Relaxed point defects in Pd3ZnO6 (Cmmm)

Each is one defect in a periodic cell, named by the atoms that it adds and removes. Nearby atoms may have rearranged, and its site needn't be the most stable one. Unless it was free, the lattice is the bulk crystal's, which may come from another functional.

Pd in place of one O atom (O47Pd25Zn8, charge +2), loosely relaxed in r2SCAN:
80
Lattice="-7.1174 0 6.2234 -7.1174 0 -6.2234 0 -9.9048 0" pbc="T T T"
Pd -7.117 -0.029 -6.217
Pd -7.118 -6.393 -5.129
O -7.118 -3.419 -4.632
O -9.269 -6.296 -3.172
O -4.966 -6.296 -3.171
O -8.652 -8.721 -3.089
O -5.582 -8.722 -3.09
O -9.192 -3.732 -3.131
O -5.042 -3.732 -3.133
O -8.611 -1.275 -3.142
O -5.623 -1.276 -3.142
Pd -7.117 -0.027 -3.144
Zn -7.117 -4.768 -3.015
O -7.117 -6.415 -1.676
O -10.657 -8.422 -1.564
O -3.577 -8.421 -1.564
Pd -8.896 -7.427 -1.575
Pd -5.34 -7.429 -1.575
Pd -8.899 -2.48 -1.579
Pd -5.333 -2.481 -1.579
O -10.66 -1.501 -1.572
O -3.573 -1.501 -1.571
Pd -12.436 -7.46 -1.512
Pd -1.799 -7.459 -1.512
O -7.117 -3.434 -1.528
O -12.164 -3.705 -0.057
O -2.071 -3.704 -0.058
O -12.659 -8.748 -0.004
O -1.574 -8.748 -0.005
O -8.56 -8.625 -0.025
O -5.673 -8.625 -0.024
O -9.152 -6.206 0.004
O -5.082 -6.207 0.003
Pd -10.657 -4.967 -0.015
Pd -3.578 -4.966 -0.015
Zn -7.117 -4.945 -0.008
O -9.196 -3.698 -0.034
O -5.039 -3.698 -0.033
O -12.743 -1.277 -0.02
O -5.626 -1.25 -0.033
O -1.492 -1.276 -0.019
O -8.609 -1.25 -0.032
Zn -10.622 -0.055 -0.03
Zn -3.614 -0.054 -0.03
Pd -7.117 0 -0.033
O -12.054 -6.302 0.083
O -2.18 -6.301 0.083
O -7.118 -3.442 1.497
Pd -12.432 -2.486 1.537
Pd -8.902 -2.478 1.514
Pd -5.335 -2.477 1.514
Pd -1.804 -2.486 1.537
O -10.676 -1.532 1.528
O -3.559 -1.533 1.528
O -10.492 -8.608 1.576
O -3.74 -8.608 1.576
Pd -12.205 -7.597 1.569
Pd -2.026 -7.597 1.569
Pd -8.835 -7.438 1.574
Pd -5.396 -7.437 1.574
O -7.116 -6.384 1.57
Zn -7.117 -4.89 3.019
Pd -10.657 -4.978 3.097
Pd -3.578 -4.978 3.097
O -9.215 -3.686 3.066
O -5.02 -3.686 3.065
O -8.629 -1.233 3.065
O -5.605 -1.233 3.066
Zn -10.652 -0.063 3.127
Zn -3.582 -0.063 3.127
Pd -7.117 -0.003 3.119
O -8.561 -8.635 3.155
O -5.672 -8.635 3.155
O -9.127 -6.202 3.156
O -5.107 -6.203 3.157
O -7.117 -3.343 4.445
Pd -8.933 -2.447 4.603
Pd -5.3 -2.448 4.603
O -7.117 -6.559 4.974
Zn -7.118 -4.344 6.057

Pd in place of one O atom (O47Pd25Zn8, charge +1, atomic moments summing to 0.9 μB), loosely relaxed in r2SCAN:
80
Lattice="-7.1174 0 6.2234 -7.1174 0 -6.2234 0 -9.9048 0" pbc="T T T"
Pd -7.117 -0.023 -6.217
Pd -7.117 -6.364 -5.228
O -7.117 -3.385 -4.63
O -9.194 -3.72 -3.15
O -5.04 -3.72 -3.151
O -8.639 -8.713 -3.062
O -5.595 -8.714 -3.062
O -9.229 -6.267 -3.129
O -5.004 -6.267 -3.129
O -8.616 -1.27 -3.148
O -5.618 -1.27 -3.149
Pd -7.117 -0.028 -3.133
Zn -7.117 -4.826 -3.045
O -7.117 -6.416 -1.607
O -7.117 -3.451 -1.555
Pd -8.899 -2.489 -1.592
Pd -5.337 -2.489 -1.593
O -10.657 -1.496 -1.583
O -3.578 -1.497 -1.583
O -10.662 -8.421 -1.536
O -3.572 -8.421 -1.536
Pd -12.445 -7.454 -1.512
Pd -1.789 -7.454 -1.512
Pd -8.892 -7.435 -1.544
Pd -5.341 -7.435 -1.544
O -12.161 -3.687 -0.069
O -5.04 -3.718 -0.05
O -2.073 -3.687 -0.069
O -12.682 -8.724 0.015
O -1.551 -8.724 0.015
O -8.565 -8.646 -0.005
O -5.668 -8.646 -0.005
O -9.184 -6.226 0.031
O -5.05 -6.226 0.031
Pd -10.677 -4.968 -0.005
Zn -7.117 -4.966 -0.009
Pd -3.557 -4.968 -0.005
O -9.194 -3.718 -0.05
O -12.737 -1.264 -0.036
O -8.604 -1.267 -0.042
O -5.63 -1.267 -0.042
O -1.498 -1.263 -0.036
Zn -10.623 -0.032 -0.02
Pd -7.117 -0.016 -0.029
Zn -3.611 -0.033 -0.02
O -12.11 -6.278 0.095
O -2.123 -6.278 0.096
O -7.117 -3.471 1.496
Pd -12.425 -2.473 1.525
Pd -8.896 -2.496 1.5
Pd -5.338 -2.496 1.5
Pd -1.809 -2.473 1.526
O -10.666 -1.536 1.511
O -3.568 -1.536 1.511
O -10.501 -8.618 1.594
O -3.733 -8.618 1.594
Pd -12.256 -7.572 1.603
Pd -1.979 -7.572 1.603
Pd -8.852 -7.459 1.588
Pd -5.383 -7.46 1.588
O -7.117 -6.404 1.572
Zn -7.117 -4.948 3.043
O -8.628 -1.242 3.043
O -5.607 -1.242 3.043
O -9.164 -6.222 3.15
O -5.07 -6.222 3.149
Pd -10.669 -4.977 3.101
Pd -3.565 -4.977 3.101
O -9.211 -3.698 3.058
O -5.022 -3.698 3.058
Zn -10.645 -0.052 3.128
Zn -3.589 -0.052 3.128
Pd -7.117 -0.013 3.123
O -5.667 -8.65 3.17
O -8.567 -8.65 3.17
O -7.117 -3.332 4.428
Pd -8.936 -2.44 4.587
Pd -5.299 -2.44 4.587
O -7.117 -6.504 4.8
Zn -7.117 -4.286 6.06

O in place of one Zn atom (O49Pd24Zn7, charge -2), loosely relaxed in r2SCAN:
80
Lattice="-7.1174 0 6.2234 -7.1174 0 -6.2234 0 -9.9048 0" pbc="T T T"
O -7.189 -6.412 -4.747
O -7.158 -3.48 -4.659
Pd -8.908 -2.478 -4.633
Pd -5.355 -2.533 -4.635
O -8.614 -8.655 -3.187
O -5.684 -8.614 -3.223
O -9.201 -6.211 -3.203
O -5.072 -6.185 -3.176
Zn -7.133 -4.946 -3.13
O -9.194 -3.706 -3.089
O -5.068 -3.735 -3.068
O -8.605 -1.266 -3.069
O -5.644 -1.277 -3.077
Zn -3.55 -0.232 -3.077
Pd -7.127 -0.003 -3.138
Zn -10.675 -0.03 -2.947
O -3.559 -8.483 -1.662
O -10.676 -8.315 -1.679
Pd -5.337 -7.45 -1.653
Pd -8.894 -7.415 -1.643
O -7.096 -6.443 -1.628
O -10.675 -1.584 -1.581
O -7.113 -3.477 -1.533
Pd -12.444 -2.489 -1.514
Pd -8.906 -2.49 -1.515
Pd -5.348 -2.498 -1.521
Pd -1.768 -2.5 -1.52
O -3.557 -1.52 -1.48
O -5.638 -8.669 -0.09
O -1.48 -8.671 -0.09
O -12.788 -8.593 -0.084
O -8.565 -8.595 -0.085
O -12.197 -6.163 -0.103
O -9.156 -6.166 -0.104
O -5.018 -6.236 -0.088
O -2.101 -6.238 -0.088
Pd -10.675 -4.952 -0.024
Zn -7.066 -4.95 -0.038
Pd -3.558 -4.966 -0.028
Zn -0.049 -4.95 -0.038
O -12.173 -3.721 0.027
O -9.176 -3.722 0.026
O -5.038 -3.71 0.031
O -2.077 -3.711 0.032
O -12.741 -1.29 0.049
O -8.609 -1.291 0.048
O -5.653 -1.27 0.031
O -1.461 -1.272 0.03
Pd -14.209 -0.011 -0.02
Pd -7.142 -0.01 -0.022
Zn -3.559 -0.008 0.007
O -10.678 -9.435 1.324
Pd -12.533 -7.355 1.449
Pd -8.82 -7.358 1.449
O -3.559 -8.451 1.478
Pd -5.313 -7.444 1.469
Pd -1.805 -7.446 1.469
O -7.047 -6.413 1.477
O -7.073 -3.481 1.564
Pd -8.876 -2.534 1.588
Pd -5.323 -2.478 1.59
O -3.557 -1.465 1.586
O -10.677 -8.076 1.658
O -10.674 -1.797 1.782
O -5.622 -8.652 3.037
O -8.552 -8.617 3
O -9.164 -6.187 3.047
O -5.035 -6.209 3.021
Pd -10.675 -4.962 3.106
Pd -3.558 -4.957 3.078
Zn -7.1 -4.946 3.093
O -5.037 -3.704 3.136
O -8.587 -1.279 3.147
Pd -7.106 -0.003 3.086
O -9.163 -3.737 3.154
O -5.627 -1.265 3.154
Pd -8.898 -7.452 4.57
Pd -5.341 -7.414 4.582
O -7.139 -6.443 4.596
O -7.119 -3.477 4.69

O in place of one Zn atom (O49Pd24Zn7, charge -1, atomic moments summing to 0.9 μB), loosely relaxed in r2SCAN:
80
Lattice="-7.1174 0 6.2234 -7.1174 0 -6.2234 0 -9.9048 0" pbc="T T T"
O -7.183 -6.422 -4.746
O -7.151 -3.482 -4.636
Pd -8.906 -2.48 -4.6
Pd -5.356 -2.528 -4.603
O -5.671 -8.62 -3.262
O -8.614 -8.659 -3.201
O -9.197 -6.209 -3.227
O -5.068 -6.192 -3.203
Zn -7.122 -4.936 -3.114
O -9.198 -3.706 -3.057
Pd -7.121 -0.002 -3.131
O -5.064 -3.737 -3.041
O -8.601 -1.264 -3.038
O -5.636 -1.276 -3.044
Zn -3.558 -0.285 -3.032
Zn -10.676 -0.02 -2.944
O -3.558 -8.499 -1.722
O -10.675 -8.304 -1.697
Pd -5.328 -7.457 -1.679
Pd -8.883 -7.404 -1.667
O -7.084 -6.445 -1.638
O -10.675 -1.572 -1.563
O -7.112 -3.47 -1.51
Pd -12.437 -2.49 -1.487
Pd -8.913 -2.49 -1.488
Pd -5.347 -2.508 -1.485
Pd -1.77 -2.509 -1.485
O -3.558 -1.538 -1.443
O -5.616 -8.682 -0.114
O -1.499 -8.682 -0.114
O -12.821 -8.583 -0.108
O -8.53 -8.584 -0.108
O -12.211 -6.151 -0.124
O -9.14 -6.152 -0.125
O -5.021 -6.244 -0.107
O -2.095 -6.244 -0.107
Pd -3.558 -4.975 -0.032
Pd -10.675 -4.948 -0.025
Zn -7.066 -4.945 -0.038
Zn -0.052 -4.945 -0.038
Pd -7.124 -0.016 -0.014
Zn -3.558 -0.017 0.018
O -12.166 -3.712 0.059
O -9.184 -3.712 0.059
O -5.04 -3.72 0.064
O -2.075 -3.72 0.064
O -12.749 -1.284 0.077
O -8.602 -1.284 0.076
O -5.649 -1.28 0.062
O -1.467 -1.279 0.061
O -10.676 -9.381 1.333
O -10.675 -8.08 1.347
Pd -12.559 -7.351 1.424
Pd -8.793 -7.351 1.424
O -3.558 -8.438 1.461
Pd -5.315 -7.455 1.451
Pd -1.801 -7.455 1.451
O -7.051 -6.422 1.478
O -7.081 -3.482 1.588
Pd -8.877 -2.528 1.62
Pd -5.326 -2.481 1.623
O -3.558 -1.475 1.617
O -10.675 -1.746 1.739
O -5.619 -8.658 3.023
O -8.563 -8.62 2.96
O -9.166 -6.192 3.021
O -5.037 -6.208 2.996
Pd -10.675 -4.967 3.098
Pd -3.558 -4.958 3.077
Zn -7.112 -4.936 3.109
Pd -7.112 -0.003 3.092
O -9.169 -3.737 3.182
O -5.035 -3.706 3.167
O -8.597 -1.277 3.18
O -5.633 -1.264 3.185
Pd -8.905 -7.457 4.544
Pd -5.349 -7.403 4.556
O -7.149 -6.445 4.585
O -7.121 -3.47 4.713
Pd -7.109 -0.016 6.211

O in place of one Pd atom (O49Pd23Zn8, charge -2), loosely relaxed in r2SCAN:
80
Lattice="-7.1174 0 6.2234 -7.1174 0 -6.2234 0 -9.9048 0" pbc="T T T"
O -7.139 -6.426 -4.655
O -7.121 -3.466 -4.671
Pd -5.344 -2.473 -4.665
Pd -5.368 -7.43 -4.642
Pd -7.139 -9.901 -3.099
O -8.629 -8.654 -3.135
O -5.657 -8.647 -3.081
O -9.205 -6.213 -3.09
O -5.053 -6.194 -3.056
Zn -7.113 -4.951 -3.11
Pd -3.566 -4.951 -3.091
O -9.187 -3.708 -3.111
O -5.053 -3.708 -3.066
O -8.613 -1.26 -3.122
O -5.639 -1.244 -3.095
Zn -3.613 0 -3.082
O -10.706 -8.446 -1.563
Pd -8.923 -7.443 -1.561
Pd -1.805 -7.423 -1.55
O -7.126 -3.466 -1.552
Pd -8.905 -2.484 -1.565
O -10.68 -1.49 -1.562
O -3.575 -8.41 -1.546
Pd -5.358 -7.426 -1.531
O -7.143 -6.445 -1.54
Pd -5.347 -2.466 -1.544
Pd -1.781 -2.472 -1.533
O -3.559 -1.486 -1.538
O -13.728 -9.628 0.013
O -12.749 -8.729 0.003
O -8.636 -8.671 -0.003
O -5.672 -8.648 -0.004
O -1.476 -8.603 -0.007
O -12.184 -6.242 0
O -9.224 -6.227 0.003
O -5.059 -6.189 0.006
O -2.088 -6.197 -0.005
Zn -14.219 -4.951 -0.003
Pd -10.703 -4.967 0.006
Zn -7.122 -4.954 0
Pd -3.567 -4.942 0.002
O -12.175 -3.694 0.001
O -9.213 -3.704 -0.003
O -5.049 -3.69 -0.007
O -2.075 -3.697 -0.002
O -12.803 -1.291 0.002
O -8.611 -1.269 0.002
O -1.44 -1.26 0.002
O -5.654 -1.244 0.002
Zn -10.566 -0.064 0.001
Pd -7.136 -0.003 0
Zn -3.252 -0.004 0
O -3.572 -8.41 1.533
Pd -5.359 -7.43 1.533
Pd -1.806 -7.42 1.537
O -7.142 -6.45 1.544
O -7.127 -3.47 1.546
Pd -5.347 -2.468 1.542
Pd -1.782 -2.47 1.535
O -3.562 -1.486 1.546
O -10.707 -8.443 1.552
Pd -8.923 -7.446 1.558
Pd -8.904 -2.484 1.567
O -10.68 -1.488 1.573
O -8.63 -8.66 3.122
O -5.653 -8.656 3.068
O -9.201 -6.206 3.087
O -5.058 -6.194 3.064
Zn -7.116 -4.953 3.11
Pd -3.567 -4.955 3.095
O -9.193 -3.702 3.106
O -5.047 -3.706 3.056
O -8.612 -1.261 3.131
O -5.64 -1.252 3.107
Pd -7.135 -0.005 3.1
Zn -3.613 -0.001 3.08
Pd -5.367 -7.439 4.641
O -7.136 -6.435 4.657
O -7.121 -3.472 4.663
Pd -5.343 -2.48 4.668

O in place of one Pd atom (O49Pd23Zn8, charge -1, atomic moments summing to 0.9 μB), loosely relaxed in r2SCAN:
80
Lattice="-7.1174 0 6.2234 -7.1174 0 -6.2234 0 -9.9048 0" pbc="T T T"
O -7.141 -6.433 -4.654
O -7.118 -3.459 -4.684
Pd -5.371 -7.436 -4.646
O -8.633 -8.66 -3.129
O -5.662 -8.648 -3.098
O -9.209 -6.215 -3.084
O -5.052 -6.21 -3.109
Zn -7.128 -4.941 -3.115
O -9.184 -3.716 -3.114
O -5.057 -3.704 -3.097
O -8.606 -1.268 -3.117
O -5.638 -1.248 -3.111
Pd -7.139 -0.004 -3.102
Zn -3.599 -0.005 -3.089
O -10.71 -8.441 -1.555
O -3.579 -8.415 -1.551
Pd -8.923 -7.446 -1.557
O -7.119 -3.469 -1.556
Pd -8.899 -2.495 -1.565
Pd -5.345 -2.468 -1.552
O -10.669 -1.502 -1.57
Pd -5.359 -7.425 -1.545
Pd -1.809 -7.426 -1.55
O -7.14 -6.447 -1.549
Pd -12.456 -2.473 -1.548
Pd -1.783 -2.469 -1.534
O -3.56 -1.484 -1.542
O -13.773 -9.585 0.003
O -12.802 -8.687 0
O -8.633 -8.676 -0.003
O -5.672 -8.632 -0.003
O -1.493 -8.598 -0.002
O -12.186 -6.229 0.002
O -9.215 -6.229 0.004
O -5.063 -6.196 0.004
O -2.092 -6.198 0.002
Pd -10.693 -4.969 -0.008
Zn -7.119 -4.954 0
Pd -3.572 -4.943 -0.009
Zn -0.004 -4.947 0
O -12.162 -3.698 -0.002
O -9.201 -3.713 -0.003
O -5.051 -3.685 -0.004
O -2.078 -3.697 -0.002
O -12.721 -1.278 0
O -8.604 -1.275 0.003
O -1.435 -1.271 0.001
O -5.647 -1.249 0.004
Zn -10.576 -0.075 0
Pd -7.132 -0.004 -0.001
Zn -3.266 -0.008 0
O -10.71 -8.439 1.546
O -3.578 -8.413 1.541
Pd -5.359 -7.425 1.545
Pd -1.809 -7.424 1.547
Pd -12.456 -2.471 1.549
Pd -1.783 -2.469 1.535
Pd -8.923 -7.445 1.556
O -7.139 -6.449 1.554
O -7.119 -3.471 1.554
Pd -8.899 -2.495 1.565
Pd -5.342 -2.47 1.551
O -10.667 -1.499 1.579
O -3.56 -1.481 1.552
O -8.633 -8.661 3.12
O -5.66 -8.649 3.088
O -9.201 -6.207 3.087
O -5.059 -6.203 3.115
Pd -10.684 -4.955 3.087
Pd -3.566 -4.955 3.116
Zn -7.127 -4.944 3.115
O -9.192 -3.708 3.111
O -5.048 -3.697 3.094
O -8.606 -1.267 3.126
O -5.638 -1.249 3.12
Pd -7.138 -0.004 3.106
Zn -3.601 -0.004 3.088
Pd -5.371 -7.44 4.645
O -7.14 -6.435 4.662
O -7.119 -3.461 4.675

Pd in place of one Zn atom (O96Pd49Zn15, charge +1, atomic moments summing to 1 μB), loosely relaxed in r2SCAN:
160
Lattice="0 0 12.4469 -7.1174 -9.9048 6.2234 7.1174 -9.9048 6.2234" pbc="T T T"
Pd -3.558 -4.955 3.115
Zn 0 -4.952 3.112
O -2.07 -3.702 3.115
O 2.081 -3.69 3.11
Pd -0.001 0 3.115
Pd -1.759 -7.424 4.672
O 0 -6.436 4.665
O 0.002 -3.465 4.663
Pd -1.779 -2.476 4.669
Pd 1.777 -2.474 4.668
Pd -3.559 -9.905 6.224
Pd 0.045 -9.905 6.223
Zn 3.559 -9.905 6.223
Pd 7.072 -9.905 6.223
O -5.71 -8.629 6.222
O -1.402 -8.624 6.222
O 1.517 -8.645 6.222
O 5.604 -8.642 6.223
O -2.062 -6.205 6.224
O 2.074 -6.202 6.225
Pd -3.559 -4.955 6.223
Zn 0.001 -4.943 6.221
O -2.073 -3.699 6.222
O 2.075 -3.69 6.223
Pd -0.001 0 6.223
O -3.559 -11.345 7.732
O -3.558 -8.466 7.729
Pd 1.788 -12.385 7.783
Pd 5.331 -12.385 7.783
O 3.558 -11.397 7.791
O 3.559 -8.414 7.787
Pd -1.759 -7.424 7.774
Pd 1.787 -7.424 7.784
Pd 5.33 -7.424 7.784
O 0.001 -6.434 7.786
O 0.002 -3.466 7.778
Pd -1.779 -2.476 7.778
Pd 1.778 -2.474 7.78
Zn 0 -14.857 9.335
O -2.076 -13.599 9.333
O 2.076 -13.602 9.338
O -5.636 -11.164 9.332
O -1.486 -11.16 9.333
O 1.484 -11.163 9.337
O 5.629 -11.16 9.338
Pd 0.001 -9.905 9.337
Zn 3.559 -9.906 9.343
O -5.631 -8.65 9.329
O -1.482 -8.646 9.329
O 1.488 -8.65 9.335
O 5.633 -8.646 9.336
O -2.08 -6.215 9.335
O 2.07 -6.203 9.341
Pd -3.559 -4.955 9.332
Zn 0 -4.952 9.335
Pd 3.558 -4.95 9.338
O -2.07 -3.702 9.329
O 2.08 -3.69 9.336
Pd -0.001 0 9.332
Zn -3.559 -9.908 9.367
Pd 1.76 -17.329 10.896
O -0.001 -16.342 10.889
O -0.001 -13.37 10.886
Pd -1.777 -12.38 10.891
Pd 1.78 -12.381 10.892
O -3.559 -11.39 10.884
O 3.558 -11.395 10.896
O -3.558 -8.421 10.877
O 3.559 -8.416 10.891
Pd -5.34 -7.43 10.89
Pd -1.777 -7.431 10.89
Pd 1.78 -7.429 10.892
Pd 5.338 -7.429 10.892
O -0.002 -6.439 10.893
O -0.001 -3.471 10.884
Pd 1.758 -2.48 10.897
O -2.078 -16.112 12.448
O 2.058 -16.105 12.448
Pd -3.558 -14.852 12.447
Zn 0 -14.848 12.444
O -2.069 -13.6 12.447
O 2.078 -13.598 12.446
O -5.634 -11.162 12.448
O -1.488 -11.158 12.448
O 1.483 -11.163 12.447
O 5.63 -11.159 12.448
Zn -3.559 -9.905 12.447
Pd 0 -9.905 12.446
Zn 3.559 -9.905 12.447
O -5.63 -8.651 12.446
O 1.488 -8.651 12.446
O -1.483 -8.647 12.446
O 5.634 -8.646 12.446
O -2.074 -6.215 12.447
O 2.073 -6.206 12.448
Pd -3.559 -4.958 12.446
Zn -0.001 -4.962 12.449
Pd 3.559 -4.951 12.447
O -2.074 -3.703 12.446
O 2.062 -3.7 12.446
Pd 1.759 -17.329 13.997
O -0.002 -16.34 14.009
O -0.001 -13.371 14.002
Pd -1.777 -12.379 14.004
Pd 1.78 -12.381 14.001
O -3.559 -11.388 14.017
O 3.558 -11.394 14.003
O -3.558 -8.42 14.01
O 3.559 -8.415 13.998
Pd -1.777 -7.431 14.003
Pd 1.779 -7.429 14.002
Pd 5.338 -7.429 14.002
O -0.002 -6.44 14.008
O 0 -3.469 14.005
Pd 1.76 -2.481 13.998
Zn -3.559 -9.9 15.529
O -2.076 -16.113 15.563
O 2.076 -16.115 15.558
Zn 0 -14.857 15.559
O -2.076 -13.599 15.559
O 2.076 -13.602 15.554
O -5.636 -11.163 15.565
O -1.486 -11.159 15.565
O 1.484 -11.164 15.558
O 5.629 -11.16 15.558
Pd 0.001 -9.905 15.554
Zn 3.559 -9.903 15.551
O -5.631 -8.65 15.562
O -1.481 -8.646 15.562
O 1.488 -8.65 15.556
O 5.634 -8.646 15.557
O -2.08 -6.215 15.561
O 2.071 -6.203 15.556
O 0.001 -16.344 17.116
O 0.002 -13.374 17.108
Pd -1.76 -12.386 17.12
Pd 1.787 -12.385 17.11
Pd 5.331 -12.386 17.11
O 3.558 -11.396 17.107
O 3.559 -8.413 17.102
Pd 1.787 -7.424 17.11
Pd 5.331 -7.425 17.111
O -3.559 -11.344 17.166
O -3.558 -8.465 17.163
O -2.078 -16.116 18.671
O 2.069 -16.115 18.671
Zn 0 -14.867 18.673
O -2.058 -13.609 18.67
O 2.079 -13.602 18.669
O -5.716 -11.186 18.672
O -1.407 -11.18 18.672
O 1.513 -11.168 18.671
O 5.6 -11.165 18.671
Pd 1.776 -17.335 20.226
O 0.001 -16.344 20.232
O 0.001 -13.373 20.228
Pd -1.759 -12.386 20.222
O -2.076 -16.113 21.78
O 2.076 -16.115 21.784
Pd -3.559 -14.855 21.779

Zn in place of one Pd atom (O96Pd47Zn17, charge -2), loosely relaxed in r2SCAN:
160
Lattice="0 0 12.4469 -7.1174 -9.9048 6.2234 7.1174 -9.9048 6.2234" pbc="T T T"
Zn -0.006 -4.948 3.112
O -2.07 -3.698 3.112
O 2.075 -3.701 3.113
Pd -5.335 -7.428 4.668
Pd 1.781 -7.429 4.667
O 0.006 -6.43 4.668
O 0.004 -3.466 4.667
Pd -1.778 -2.476 4.668
Zn 3.566 -9.904 6.227
O -5.624 -8.666 6.177
O -1.463 -8.644 6.205
O 1.485 -8.649 6.22
O 5.653 -8.629 6.219
O -2.092 -6.23 6.221
O 2.077 -6.209 6.222
Zn -0.006 -4.954 6.228
O -2.057 -3.707 6.227
O 2.078 -3.692 6.227
Pd 0.005 -0.005 6.228
Zn -3.629 -9.84 6.251
Pd 5.333 -12.377 7.779
O -3.567 -11.411 7.781
O 3.554 -11.395 7.781
O -3.493 -8.472 7.778
O 3.549 -8.447 7.777
Pd -1.767 -7.456 7.779
Pd 1.781 -7.429 7.779
O 0.013 -6.409 7.781
O 0.008 -3.462 7.778
Pd -1.772 -2.48 7.78
Zn 0.007 -14.865 9.344
O -2.071 -13.604 9.336
O 2.074 -13.595 9.337
O -5.638 -11.177 9.335
O -1.48 -11.163 9.334
O 1.484 -11.165 9.332
O 5.619 -11.15 9.332
Pd 0.004 -9.908 9.338
Zn 3.566 -9.902 9.33
Zn -3.631 -9.842 9.308
O 1.485 -8.648 9.336
O 5.654 -8.627 9.337
O -2.09 -6.228 9.339
O 2.077 -6.208 9.339
Zn -0.006 -4.953 9.331
O -2.059 -3.704 9.33
O 2.078 -3.692 9.33
Pd 0.005 -0.005 9.326
Pd -7.108 -9.907 9.364
O -5.623 -8.666 9.377
O -1.462 -8.643 9.351
O -0.007 -16.362 10.88
O 0.003 -13.379 10.899
Pd -5.329 -12.384 10.89
Pd -1.778 -12.381 10.891
Pd 1.774 -12.377 10.891
O -3.558 -11.382 10.882
O 3.558 -11.39 10.891
O -3.548 -8.399 10.902
O 3.556 -8.427 10.891
Pd -5.337 -7.429 10.89
Pd -1.771 -7.425 10.895
Pd 1.781 -7.428 10.891
Pd 5.334 -7.431 10.895
O 0.007 -6.429 10.895
O 0.004 -3.465 10.887
Pd -1.778 -2.477 10.891
O -2.094 -16.119 12.431
O 2.068 -16.095 12.403
Pd -3.56 -14.854 12.444
Pd 3.553 -14.855 12.415
O -2.075 -13.598 12.448
O 2.083 -13.584 12.447
O -5.63 -11.166 12.445
O -1.485 -11.157 12.446
O 1.487 -11.155 12.446
O 5.631 -11.159 12.446
Zn -3.564 -9.897 12.438
Pd 0.001 -9.903 12.448
Zn 3.566 -9.908 12.446
O 1.487 -8.649 12.447
Zn -0.005 -4.948 12.445
O -2.07 -3.698 12.443
O 2.075 -3.701 12.443
Zn 0.078 -14.916 12.472
O -5.623 -8.663 12.458
O 5.642 -8.65 12.45
O -1.479 -8.645 12.451
O -2.08 -6.206 12.453
O 2.076 -6.208 12.45
Pd -1.788 -17.307 14.002
Zn 1.775 -17.331 14.002
O -0.063 -16.288 14.003
O 0.012 -13.35 14
Pd -5.335 -12.377 14.003
Pd -1.773 -12.377 14.002
Pd 1.782 -12.368 14.003
O -3.558 -11.388 14.003
O 3.568 -11.388 14.006
O -3.552 -8.413 14
O 3.559 -8.421 14.001
Pd -5.336 -7.429 14.003
Pd -1.778 -7.426 14.003
Pd 1.781 -7.428 14.003
Pd 5.341 -7.431 14.003
O 0.003 -6.436 14.005
O -0.006 -3.469 14
Pd 1.78 -2.488 14.002
Zn 0.075 -14.919 15.531
O -5.623 -8.664 15.544
O -2.093 -16.118 15.576
O 2.068 -16.096 15.604
Pd -3.56 -14.853 15.561
Pd 3.553 -14.856 15.591
O -2.076 -13.597 15.554
O 2.082 -13.586 15.556
O -5.63 -11.166 15.562
O -1.484 -11.158 15.562
O 1.487 -11.156 15.563
O 5.632 -11.159 15.563
Zn -3.564 -9.9 15.566
Pd 0.001 -9.903 15.557
Zn 3.566 -9.909 15.56
O 5.641 -8.651 15.553
O -1.48 -8.646 15.552
O 1.486 -8.649 15.556
O -2.08 -6.206 15.555
O 2.076 -6.208 15.559
Pd 3.561 -4.954 15.557
O -0.007 -16.359 17.131
O 0.002 -13.379 17.101
Pd -5.329 -12.383 17.115
Pd -1.778 -12.381 17.114
Pd 1.774 -12.379 17.113
O -3.558 -11.383 17.128
O 3.557 -11.392 17.119
O -3.548 -8.402 17.096
O 3.555 -8.428 17.111
Pd -1.772 -7.425 17.11
Pd 5.332 -7.431 17.11
Pd -7.109 -9.907 18.637
O -2.076 -16.115 18.677
O 2.067 -16.099 18.684
Pd -3.556 -14.858 18.672
Zn 0.007 -14.862 18.663
Pd 3.555 -14.852 18.679
O -2.071 -13.604 18.667
O 2.074 -13.596 18.667
O -5.637 -11.176 18.672
O -1.48 -11.164 18.674
O 1.484 -11.165 18.675
O 5.621 -11.153 18.675
Pd 0.004 -9.908 18.667
O -0.003 -16.349 20.228
O 0.002 -13.374 20.225
Pd -1.783 -12.384 20.227
Pd 1.779 -12.385 20.226
O -2.076 -16.116 21.777
O 2.067 -16.099 21.771
Pd 3.556 -14.852 21.776
